Relaxed structures from a DFT study of gaseous La(OMe); name: methoxolanthanum

They can include metastable forms and fragments. An ion may have rearranged or come apart. Learned potentials proposed many of the starting structures.

The neutral form of La(OMe) (1 C, 3 H, 1 La and 1 O atoms, singlet), relaxed in ωB97X-D3(BJ):
6
pbc="F F F"
La -0.227 -1.44 2.46
C 0.05 0.315 -0.537
O -0.063 -0.393 0.669
H 0.17 1.385 -0.34
H 0.919 -0.036 -1.103
H -0.847 0.17 -1.148

The cation of La(OMe) (1 C, 3 H, 1 La and 1 O atoms, charge +1, doublet), relaxed in ωB97X-D3(BJ):
6
pbc="F F F"
La -0.202 -1.427 2.453
C 0.045 0.317 -0.545
O -0.059 -0.396 0.678
H 0.152 1.384 -0.341
H 0.918 -0.032 -1.101
H -0.853 0.153 -1.144

The anion of La(OMe) (1 C, 3 H, 1 La and 1 O atoms, charge -1, doublet), relaxed in ωB97X-D3(BJ):
6
pbc="F F F"
La 1.375 -2.575 0.331
C -0.29 0.544 -0.07
O 0.355 -0.67 0.082
H -1.357 0.409 -0.311
H 0.154 1.143 -0.881
H -0.237 1.149 0.849
